Relaxed structures: P63/mmc TiSe(10-10) on P2/c YTaO4(11-1)

2 cells of TiSe(10-10) on 1 of YTaO4(11-1), with [1-210] along [101]; the film is strained by +1.8% and −1.5% in the plane and +0.3% along its normal. The learned potential PET-MAD placed the film on the substrate, for up to three pairs of terminations. DFT then relaxed up to 6 Å on each side of the interface, with the rest of the substrate held and the rest of the film rigid, and the same atoms of each slab alone.

The interface (48 O, 16 Se, 12 Ta, 16 Ti and 12 Y atoms), relaxed in r2SCAN+rVV10:
104
Lattice="6.9254 0 0 3.3242 6.6743 0 0 0 44.8" pbc="T T F"
O 7.842 4.754 7.144
O 6.844 0.859 7.444
O 4.752 5.138 7.554
O 2.736 1.313 7.878
Y 4.832 0.474 8.283
O 5.102 2.734 8.263
Y 2.997 3.63 8.346
Ta 6.516 4.101 8.27
Ta 1.298 0.176 8.399
O 7.834 3.153 9.229
O 6.468 5.687 9.321
O 2.851 5.718 9.367
O 1.205 0.606 10.361
O 4.782 0.8 10.54
O 3.305 3.152 10.565
O 6.009 3.631 11.215
Ta 9.765 6.231 11.27
Y 8.117 2.704 11.405
Y 6.298 5.941 11.542
Ta 4.661 2.43 11.638
O 8.405 5.032 11.703
O 4.21 5.479 12.308
O 6.339 1.227 12.371
O 2.941 1.342 12.532
O 4.538 2.903 13.557
O 8.066 3.018 13.718
O 6.593 5.44 13.781
Ta 2.839 1.825 14.448
O 9.335 5.884 14.402
Y 4.501 4.989 14.572
Y 6.302 1.51 14.673
O 1.468 0.616 14.843
Ta 7.964 4.674 14.797
O 4.21 1.059 15.464
O 2.738 3.481 15.527
O 6.265 3.596 15.688
O 7.863 5.157 16.713
O 6.593 1.02 16.938
O 4.465 5.272 16.874
O 2.41 1.463 17.558
Ta 6.164 4.079 17.605
Y 4.501 0.569 17.729
Y 2.701 3.764 17.829
Ta 1.039 0.254 17.953
O 4.793 2.87 18
O 7.534 3.313 18.62
O 6.062 5.735 18.684
O 9.589 5.85 18.845
O 0.937 0.737 19.87
O 4.478 0.858 20.023
O 2.992 3.27 20.103
O 5.732 3.696 20.734
Ta 9.477 6.326 20.756
Y 7.832 2.81 20.888
Y 6.024 6.006 20.998
Ta 4.35 2.495 21.122
O 8.108 5.127 21.137
O 3.925 5.564 21.769
O 6.053 1.294 21.865
O 2.698 1.392 22.01
O 4.265 2.992 23.045
O 7.873 3.118 23.149
O 6.287 5.419 23.298
O 9.036 5.857 23.918
Ta 2.567 1.862 23.967
Y 4.186 5.038 23.997
Y 5.968 1.538 24.121
O 1.124 0.711 24.291
Ta 7.645 4.638 24.31
O 3.938 1.078 24.862
O 2.453 3.428 25.185
O 6.216 3.486 25.315
Se 4.281 5.668 26.711
Se 7.79 5.52 26.775
Ti 2.785 3.744 27.341
Ti 5.884 3.748 27.294
Ti 2.68 0.257 28.022
Ti 6.161 0.274 28.051
Se 7.849 2.168 28.413
Se 4.384 2.068 28.453
Se 2.602 5.077 29.645
Se 6.053 5.078 29.647
Ti 0.971 0.26 30.334
Ti 4.42 0.25 30.337
Ti 4.343 3.541 30.691
Ti 7.829 3.544 30.771
Se 2.659 1.83 31.556
Se 6.117 1.833 31.551
Se 4.324 5.261 32.602
Se 7.786 5.261 32.602
Ti 2.699 0.207 33.607
Ti 6.162 0.207 33.607
Ti 2.621 3.635 33.606
Ti 6.084 3.635 33.606
Se 4.39 1.923 34.394
Se 7.853 1.923 34.394
Se 6.057 5.26 35.734
Se 9.52 5.26 35.734
Ti 0.963 0.454 36.326
Ti 4.426 0.454 36.326
Ti 4.364 3.388 36.327
Ti 7.826 3.388 36.327
Se 2.664 1.921 37.6
Se 6.126 1.921 37.6

The strained slab of P63/mmc TiSe(10-10) alone (16 Se and 16 Ti atoms), relaxed in r2SCAN+rVV10:
32
Lattice="6.9254 0 0 3.3242 6.6743 0 0 0 25.6" pbc="T T F"
Se 4.33 5.235 7.304
Se 7.792 5.236 7.302
Ti 2.702 0.071 8.561
Ti 6.163 0.071 8.562
Ti 2.633 3.725 8.56
Ti 6.099 3.725 8.561
Se 4.399 1.899 9.098
Se 7.862 1.898 9.097
Se 6.061 5.235 10.463
Se 9.524 5.235 10.463
Ti 0.975 0.272 11.172
Ti 4.438 0.272 11.171
Ti 4.359 3.524 11.174
Ti 7.822 3.524 11.172
Se 2.667 1.898 12.241
Se 6.13 1.898 12.242
Se 4.328 5.237 13.31
Se 7.79 5.237 13.31
Ti 2.704 0.183 14.315
Ti 6.166 0.183 14.315
Ti 2.626 3.61 14.314
Ti 6.088 3.61 14.314
Se 4.394 1.899 15.102
Se 7.857 1.899 15.102
Se 6.062 5.236 16.442
Se 9.524 5.236 16.442
Ti 0.968 0.429 17.034
Ti 4.43 0.429 17.034
Ti 4.368 3.364 17.035
Ti 7.83 3.364 17.035
Se 2.668 1.897 18.309
Se 6.131 1.897 18.309
